Relaxed structures: amorphous La63Zr16Hf12Ti9 oxide

A learned potential made each cell by melting and quenching, and DFT then relaxed it at 0 K.

A cell of the glass, with its volume free (Hf5La24O64Ti3Zr6), relaxed in r2SCAN+rVV10:
102
Lattice="11.6092 0 0 0 11.6092 0 0 0 11.6092" pbc="T T T"
O 0.575 10.906 0.045
La 1.387 8.631 0.138
Zr 2.253 0.487 0.393
La 3.586 3.645 0.516
O 9.669 9.183 0.859
O 3.055 6.197 1
O 0.262 6.807 1.012
O 9.04 6.3 1.276
O 3.089 10.246 1.315
O 6.909 1.667 1.358
La 7.083 4.045 1.56
Hf 10.505 10.989 1.55
O 3.472 1.473 1.785
Hf 10.319 7.608 2.039
La 4.405 8.191 1.982
O 0.401 0.801 2.262
O 1.523 3.868 2.263
La 5.539 0.303 2.359
O 10.029 3.64 2.382
Hf 1.567 5.922 2.442
O 11.495 9.391 2.576
O 4.801 4.27 2.667
O 5.944 9.724 2.748
O 6.936 6.215 3.027
O 9.242 11.458 3.009
Zr 11.522 2.617 3.126
O 2.228 7.904 3.067
O 11.376 6.195 3.496
La 1.774 10.488 3.52
O 9.298 7.729 3.811
La 3.259 2.766 3.95
La 9.055 5.22 3.883
O 4.687 7.29 4.133
Hf 5.548 5.421 4.188
O 7.086 3.866 4.284
O 2.503 5.62 4.312
La 7.165 8.567 4.308
O 5.278 1.244 4.583
O 10.406 2.052 4.843
O 1.115 3.077 4.815
O 2.575 0.584 4.937
Ti 2.896 7.475 4.897
Zr 9.495 0.222 4.994
O 11.449 10.963 4.978
O 3.062 9.36 5.167
La 10.801 8.744 5.254
O 4.709 3.963 5.429
O 8.782 9.97 5.609
Zr 6.39 2.638 5.794
La 0.538 5.235 5.774
O 6.693 6.721 5.881
O 1.194 7.547 5.858
O 7.816 1.15 5.984
O 9.852 4.999 6.053
O 6.095 9.543 6.157
La 4.312 11.078 6.178
La 0.87 1.076 6.482
O 3.686 6.916 6.663
O 7.455 3.837 7.05
O 10.056 0.318 7.208
Zr 5.501 7.881 7.277
O 10.241 7.735 7.364
La 9.468 2.664 7.464
La 3.83 4.593 7.479
La 8.368 6.038 7.562
O 5.287 2.577 7.711
O 1.522 4.507 7.659
La 7.727 10.889 7.742
O 1.194 10.786 7.833
La 1.937 8.624 7.922
O 4.096 9.272 7.898
O 2.749 1.991 8.169
O 5.28 0.022 8.33
O 5.674 5.995 8.487
O 11.532 2.105 8.687
O 6.658 8.681 8.791
Ti 4.329 1.466 9.006
O 9.06 4.447 9.035
Ti 10.201 8.293 9.07
O 8.048 1.364 9.182
O 9.29 9.853 9.295
Zr 1.385 3.381 9.416
La 6.717 3.679 9.451
La 11.13 11.48 9.455
O 0.225 8.741 9.679
O 3.315 4.352 9.825
O 9.212 7.086 9.95
La 4.771 10 10.078
O 2.976 8.29 10.178
O 3.327 0.15 10.358
O 0.421 4.712 10.425
O 5.194 2.146 10.455
La 4.424 6.429 10.484
O 6.835 10.934 11.142
Hf 7.86 1.105 11.206
O 1.812 2.251 11.164
La 9.998 4.92 11.167
La 7.786 8.716 11.162
O 8.204 3.195 11.301
O 5.739 4.768 11.478
O 9.653 0.385 11.602
O 5.59 8.143 11.588

A cell of the glass, with its volume free (Hf4La24O64Ti4Zr6), relaxed in r2SCAN+rVV10:
102
Lattice="11.46 0 0 0 11.46 0 0 0 11.46" pbc="T T T"
O 1.207 8.533 0.108
O 6.588 10.095 0.084
O 11.449 11.257 0.261
O 9.016 1.037 0.406
O 6.311 1.319 0.447
La 2.168 6.385 0.414
O 9.28 9.04 0.66
La 4.625 9.027 0.849
Ti 9.65 5.384 0.939
O 0.99 4.18 1.118
La 5.766 5.269 1.095
O 8.082 6.191 1.244
O 3.186 10.983 1.306
Zr 4.546 1.035 1.391
La 11.055 1.876 1.445
O 4.169 6.901 1.663
La 11.338 9.608 1.737
O 7.305 3.498 1.786
O 3.403 2.541 1.916
La 7.777 11.082 1.974
O 10.706 6.466 2.163
O 10.018 4.02 2.453
O 6.595 8.894 2.55
Ti 0.307 4.826 2.805
O 5.417 0.001 3.021
O 0.31 0.289 2.968
O 1.807 6.037 2.98
La 8.516 7.649 3.151
O 9.438 9.854 3.238
O 3.704 8.989 3.291
O 8.757 1.443 3.39
O 4.883 5.186 3.521
Zr 8.159 3.377 3.603
Zr 3.828 6.932 3.684
O 0.883 3.302 3.804
La 2.475 11.165 3.793
La 3.266 3.64 4.15
Hf 5.558 9.479 4.217
O 8.063 5.355 4.407
O 6.448 3.081 4.596
O 0.938 9.634 4.653
La 10.065 0.084 4.815
O 11.074 5.207 4.803
La 0.613 7.318 4.844
O 5.501 7.564 4.811
O 3.421 1.537 4.984
O 7.134 10.275 5.153
O 2.845 6.256 5.336
O 9.705 7.518 5.302
La 5.905 1.057 5.52
Ti 11.424 3.276 5.542
O 4.287 10.439 5.595
O 9.501 3.347 5.733
O 0.428 1.506 5.807
La 5.973 5.3 5.829
Hf 9.343 5.642 5.99
O 4.125 3.828 6.623
O 8.014 1.134 6.69
O 1.053 3.932 6.825
O 10.055 10.361 6.809
O 7.727 6.58 6.909
La 8.191 9.049 7.03
La 0.785 9.871 7.041
La 2.521 2.001 7.202
O 0.703 7.516 7.209
O 7.182 3.893 7.541
Ti 8.526 2.544 7.576
La 2.555 5.875 7.63
Zr 4.148 10.259 7.611
O 4.939 0.862 7.751
O 3.417 8.362 7.781
O 9.872 5.134 7.91
O 2.391 11.258 8.034
O 5.992 9.346 8.089
O 10.199 2.227 8.339
O 5.058 5.962 8.326
La 5.117 3.583 8.939
La 7.968 5.764 9.146
Hf 4.921 7.814 9.135
O 8.973 7.922 9.108
O 2.731 3.398 9.169
O 0.185 10.05 9.255
O 7.735 1.997 9.407
O 8.231 10.43 9.398
La 11.288 4.018 9.485
La 11.299 7.729 9.59
La 6.201 0.109 9.712
La 10.075 0.3 9.739
O 1.293 5.874 9.656
O 4.258 10.068 9.855
O 6.515 7.436 10.456
La 2.035 10.904 10.533
O 6.686 4.237 10.605
O 3.735 7.547 10.624
O 0.846 2.079 10.734
Zr 7.992 8.854 10.673
O 10.16 6.031 10.785
O 3.828 1.443 10.884
Zr 2.61 3.014 11.247
O 9.578 3.669 11.322
O 3.858 4.585 11.331
Hf 7.824 2.665 11.394

A cell of the glass, with its volume free (Hf5La24O64Ti3Zr6), relaxed in r2SCAN+rVV10:
102
Lattice="11.6381 0 0 0 11.6381 0 0 0 11.6381" pbc="T T T"
O 5.759 3.502 0.02
O 9.914 8.837 0.032
La 1.451 0.7 0.081
La 7.72 4.954 0.084
La 6.047 1.053 0.268
O 8.208 11.148 0.345
Hf 3.826 9.923 0.556
Ti 9.948 10.689 0.629
O 9.724 5.565 1.151
O 4.727 5.927 1.153
O 10.873 0.649 1.346
La 2.306 6.113 1.462
O 0.551 8.17 1.487
O 0.423 4.044 1.683
O 2.459 10.902 1.747
O 2.293 1.79 1.825
O 5.163 10.949 1.84
Zr 5.127 4.064 1.936
O 3.424 8.346 1.888
O 4.993 2.03 2.073
La 9.946 7.637 2.218
O 7.642 8.303 2.259
La 9.679 3.449 2.411
O 9.758 10.189 2.385
O 7.038 4.485 2.471
La 5.472 7.582 2.673
O 3.244 4.282 2.772
Hf 3.711 0.618 2.868
La 7.281 10.522 3.032
O 8.603 1.261 3.237
Zr 1.532 3.204 3.155
Zr 10.425 0.358 3.298
La 1.703 9.052 3.445
O 1.674 6.646 3.557
O 11.446 2.026 3.915
O 5.549 0.517 4.207
O 10.973 8.165 4.24
O 2.812 1.938 4.294
O 0.152 10.853 4.28
O 9.433 4.391 4.356
O 5.262 6.143 4.404
O 3.091 10.861 4.386
O 1.037 4.366 4.817
O 5.891 9.362 4.759
La 7.371 5.289 5
O 8.983 10.772 5.018
Ti 1.575 6.173 5.326
La 7.524 1.477 5.452
Zr 10.548 9.572 5.487
O 6.249 3.386 5.609
Hf 4.76 10.889 5.578
La 1.463 0.625 5.728
O 2.326 7.997 5.707
La 4.013 3.251 5.873
La 10.721 3.978 6.254
O 2.969 5.357 6.327
O 3.651 0.823 6.51
O 0.182 6.335 6.547
O 6.973 7.036 6.541
La 4.584 7.187 6.497
O 6.309 11.6 6.834
O 9.042 2.379 6.948
O 0.233 10.384 6.86
O 9.699 8.622 7.082
La 7.339 9.413 7.086
O 0.971 2.597 7.197
O 9.008 5.588 7.191
O 4.214 9.77 7.269
La 2.048 9.088 7.874
Hf 10.42 6.805 8.067
O 5.35 5.486 8.211
O 3.938 2.953 8.285
Hf 7.316 6.2 8.442
O 2.989 7.139 8.481
La 4.384 0.476 8.631
La 2.116 4.97 8.615
O 6.326 8.16 8.744
O 1.806 0.261 8.829
Ti 0.777 1.755 8.799
O 11.279 5.07 8.816
La 10.514 10.442 8.854
O 8.29 10.411 9.035
O 10.724 1.173 9.085
O 0.001 8.266 9.102
La 8.499 2.172 9.169
O 7.374 4.241 9.279
O 8.957 7.044 9.446
Zr 5.265 3.833 9.531
O 6.113 1.76 9.629
O 1.182 2.807 10.223
O 3.696 4.879 10.313
La 4.479 7.133 10.29
O 6.66 6.469 10.548
La 7.625 8.794 10.717
O 2.476 9.085 10.805
O 4.008 0.065 11.059
La 11.209 4.497 11.093
O 1.044 6.412 11.067
Zr 0.552 8.423 11.145
O 11.558 10.579 11.052
O 9.213 3.164 11.269
O 5.448 8.915 11.595

A cell of the glass, with its volume free (Hf4La24O64Ti4Zr6), relaxed in r2SCAN+rVV10:
102
Lattice="11.5919 0 0 0 11.5919 0 0 0 11.5919" pbc="T T T"
La 9.163 8.594 0.073
O 0.779 5.161 0.234
O 2.442 7.829 0.34
O 6.423 4.137 0.436
O 5.67 6.935 0.925
La 3.077 5.437 1.026
Ti 1.335 9.125 1.023
O 4.881 9.593 1.029
O 2.318 10.745 1.021
O 11.355 7.765 1.239
O 7.798 1.786 1.282
Zr 7.394 5.881 1.275
O 3.532 1.487 1.471
Zr 5.457 2.475 1.486
O 9.139 4.387 1.473
O 8.523 10.367 1.655
O 5.77 0.296 1.813
O 8.784 7.211 2.065
La 11.015 5.642 2.211
Hf 3.949 11.07 2.167
O 4.268 3.899 2.424
Hf 5.156 8.167 2.489
Zr 7.658 0.231 2.682
O 1.15 9.213 2.925
O 1.659 5.042 3.002
La 10.321 9.123 3.113
O 7.052 5.276 3.222
O 4.002 6.681 3.232
La 2.354 2.665 3.37
O 6.243 2.342 3.529
La 8.516 3.289 3.453
O 6.714 8.443 3.591
O 4.08 9.541 3.616
O 9.164 1.003 3.738
O 3.613 0.527 3.9
O 10.363 4.379 4.234
La 1.953 7.097 4.318
O 10.874 7.324 4.287
La 5.104 4.861 4.549
O 6.694 11.367 4.459
La 8.229 6.776 4.842
La 1.601 10.82 4.797
Hf 5.223 1.265 4.944
O 1.232 1.566 5.041
O 10.946 10.22 5.039
O 3.909 2.836 5.222
La 5.829 9.414 5.555
O 7.959 4.26 5.743
O 6.043 6.872 5.698
La 9.04 11.515 5.793
O 1.958 8.754 5.916
O 8.591 8.924 5.931
O 0.734 6.134 6.34
La 10.625 4.225 6.45
O 3.534 5.853 6.401
O 6.412 1.943 6.511
O 4.51 11.584 6.489
La 10.981 8.218 6.592
O 9.566 6.237 6.945
La 2.478 1.723 7.093
O 9.115 2.146 7.183
Ti 7.377 3.41 7.186
O 7.088 10.897 7.181
O 1.721 11.107 7.241
O 5.784 4.457 7.436
Ti 2.031 5.44 7.36
O 1.314 3.738 7.515
Zr 5.362 6.528 7.631
O 4.538 8.496 7.72
Zr 2.631 9.398 7.815
O 10.093 11.23 7.837
Hf 5.753 0.585 8.057
O 7.203 7.134 8.282
O 0.857 8.654 8.46
La 8.073 9.332 8.481
O 4.303 1.908 8.626
Ti 9.181 1.044 8.826
O 7.972 4.177 8.861
Zr 8.901 6.065 8.976
O 1.983 5.883 9.082
O 7.368 1.465 9.193
O 10.695 5.139 9.353
O 9.834 7.938 9.35
O 1.522 1.362 9.508
La 0.255 10.969 9.451
O 4.806 6.232 9.577
O 5.372 10.951 9.588
O 2.804 10.083 9.699
La 5.151 3.877 9.831
O 10.246 2.011 9.899
La 0.909 3.635 10.027
O 9.015 11.092 10.085
La 0.441 7.11 10.313
La 4.802 8.478 10.52
La 3.398 0.726 10.686
O 7.13 9.05 10.666
O 3.148 3.69 10.958
O 8.402 6.109 11.024
La 8.582 3.336 11.119
O 5.471 1.807 11.158
La 6.977 11.442 11.202
O 0.085 9.629 11.305

A cell of the glass, with its volume free (Hf5La24O64Ti3Zr6), relaxed in r2SCAN+rVV10:
102
Lattice="11.517 0 0 0 11.517 0 0 0 11.517" pbc="T T T"
La 9.065 10.816 0.011
O 7.471 0.947 0.121
O 0.711 2.378 0.113
Zr 3.21 10.024 0.128
La 3.263 2.699 0.251
La 9.861 6.401 0.329
O 1.218 9.842 0.562
O 8.391 4.147 0.733
O 0.772 6.865 0.771
O 9.77 8.789 1
O 2.739 0.491 1.088
O 4.044 8.354 1.094
La 10.14 2.678 1.225
O 7.464 7.042 1.322
O 10.807 0.263 1.422
O 7.245 9.796 1.463
La 6.341 4.86 1.564
La 6.078 0.313 2.006
O 10.792 4.704 2.049
La 1.602 5.234 2.227
O 6.166 2.687 2.373
La 0.262 8.748 2.431
Hf 8.341 8.452 2.5
O 3.027 3.309 2.613
O 9.998 7.179 2.982
O 8.872 0.861 3.258
O 4.149 10.613 3.331
O 5.154 5.815 3.418
O 1.928 7.325 3.438
Ti 10.765 0.41 3.526
La 2.533 1.055 3.508
O 0.086 1.969 3.458
La 4.115 7.927 3.539
O 8.041 5.068 3.584
O 0.828 10.835 3.643
O 9.369 9.833 3.801
Hf 10.017 5.357 3.901
La 7.76 2.818 4.077
O 7.701 7.906 4.348
O 6.669 10.894 4.252
O 0.595 4.951 4.409
La 3.99 3.99 4.838
O 4.921 1.445 4.853
Ti 8.32 11.216 4.863
O 9.868 3.56 4.956
O 11.423 8.651 5.074
Hf 4.791 10.869 5.252
O 10.513 0.115 5.366
O 2.085 2.566 5.485
La 6.685 6.131 5.456
Zr 9.401 8.409 5.488
O 6.302 3.761 5.639
O 4.836 8.893 5.639
O 2.731 11.215 5.639
Zr 0.208 3.335 5.745
O 3.489 6.209 5.683
O 9.959 6.431 5.656
La 1.265 6.716 5.843
Zr 0.88 10.304 5.766
O 7.866 1.213 5.882
O 8.369 10.087 6.388
Hf 5.987 1.96 6.664
O 7.874 7.452 7.035
O 1.845 8.825 6.973
O 4.308 2.935 7.24
O 0.298 4.831 7.166
O 5.086 0.168 7.268
O 0.085 2.209 7.464
O 0.532 11.165 7.513
La 2.558 1.261 7.602
O 5.513 6.12 7.684
La 4.032 7.975 7.692
O 10.131 8.718 7.703
La 9.83 0.711 7.92
La 10.044 6.293 8.142
O 7.074 2.053 8.349
O 7.957 5.113 8.335
Zr 8.092 9.088 8.27
O 2.824 6.17 8.835
Ti 6.904 6.496 8.846
O 6.142 8.508 8.946
La 4.298 4.424 9.032
La 0.713 9.436 9.082
O 8.094 10.83 9.287
O 2.533 2.799 9.4
La 0.297 3.52 9.395
O 0.326 7.111 9.627
O 8.442 7.596 9.741
La 6.006 0.563 9.772
O 9.847 2.16 9.783
La 7.975 3.481 10.032
O 2.321 11.26 10.039
O 10.103 4.909 10.128
O 2.944 8.561 10.116
O 10.978 11.158 10.128
O 6.144 5.863 10.395
O 5.292 2.799 10.635
Hf 2.039 6.79 10.606
La 6.073 8.308 11.413
O 5.122 10.673 11.422
Zr 0.823 0.307 11.484
O 2.789 5.07 11.458

A cell of the glass, with its volume free (Hf4La24O64Ti4Zr6), relaxed in r2SCAN+rVV10:
102
Lattice="11.5738 0 0 0 11.5738 0 0 0 11.5738" pbc="T T T"
O 2.759 4.354 0.118
O 5.534 6.07 0.114
O 2.552 7.425 0.169
O 9.861 6.646 0.347
O 10.314 9.404 0.335
O 7.187 8.482 0.424
O 9.473 0.806 0.578
O 5.279 3.031 0.568
O 6.472 0.116 0.811
O 3.479 0.403 1.086
La 7.514 2.444 1.19
La 2.124 2.295 1.331
La 2.153 9.842 1.329
Ti 10.559 7.957 1.392
La 8.31 10.367 1.384
O 0.455 0.179 1.584
La 7.412 6.345 1.618
O 0.53 4.509 1.68
O 4.343 9.182 1.825
O 9.873 3.041 1.911
Ti 10.587 1.274 1.999
La 2.429 5.826 2.298
O 0.561 7.934 2.343
O 9.216 8.189 2.584
La 5.141 11.337 2.691
O 7.354 4.416 3.014
O 3.021 3.42 3.128
Ti 11.177 3.962 3.12
O 4.494 5.866 3.122
O 9.726 0.221 3.163
O 6.496 1.659 3.336
O 0.3 2.169 3.336
O 9.957 5.306 3.492
O 6.692 7.572 3.51
O 7.507 10.308 3.595
La 5.228 3.756 3.782
O 2.581 10.662 3.786
La 4.509 8.059 4.124
La 0.125 10.9 4.203
O 0.813 4.767 4.29
Hf 8.175 8.521 4.424
O 2.309 7.189 4.72
La 8.058 0.713 4.85
Zr 8.385 4.712 4.777
La 11.396 6.883 4.784
O 10.245 9.081 5.008
O 5.108 10.432 5.076
O 9.206 2.842 5.192
La 1.969 2.994 5.251
O 8.523 6.66 5.295
O 4.144 1.694 5.504
Hf 3.404 11.389 5.49
O 1.5 0.619 5.74
O 6.543 4.458 5.781
O 10.478 0.207 5.951
O 7.566 8.838 6.345
O 4.864 7.567 6.486
O 9.764 4.922 6.643
O 3.204 4.096 6.929
O 0.486 6.344 6.95
La 2.837 6.506 6.962
O 7.817 11.452 6.997
O 0.365 2.773 7.19
Zr 9.856 2.982 7.164
La 6.868 6.617 7.203
La 9.654 9.847 7.224
O 3.288 10.394 7.191
Hf 0.345 0.684 7.395
La 5.217 2.887 7.492
La 5.726 9.945 7.519
O 7.898 2.713 7.823
O 0.29 10.377 8.133
Zr 10.577 5.98 8.258
O 10.16 7.903 8.418
O 10.113 1.164 8.456
O 5.908 0.643 8.567
Hf 7.967 0.792 8.821
O 1.767 0.837 8.865
O 2.192 8.069 8.933
O 8.44 6.015 8.972
Zr 2.272 10.167 9.01
O 10.012 3.968 9.099
O 5.995 4.573 9.059
O 6.461 8.272 9.069
La 1.785 3.29 9.249
O 3.3 5.678 9.441
O 3.997 2.771 9.597
Zr 7.872 4.07 9.571
O 8.726 10.632 9.609
O 0.468 5.679 9.834
O 4.131 10.206 9.898
La 8.583 8.173 10.147
Ti 2.03 6.72 10.163
O 7.466 2.087 10.334
La 11.092 0.031 10.598
La 4.921 0.833 10.727
O 1.385 10.302 10.803
Zr 4.612 4.458 10.883
O 0.462 2.389 11.081
La 5.025 8.302 11.146
La 10.62 4.346 11.471
O 8.184 4.43 11.52
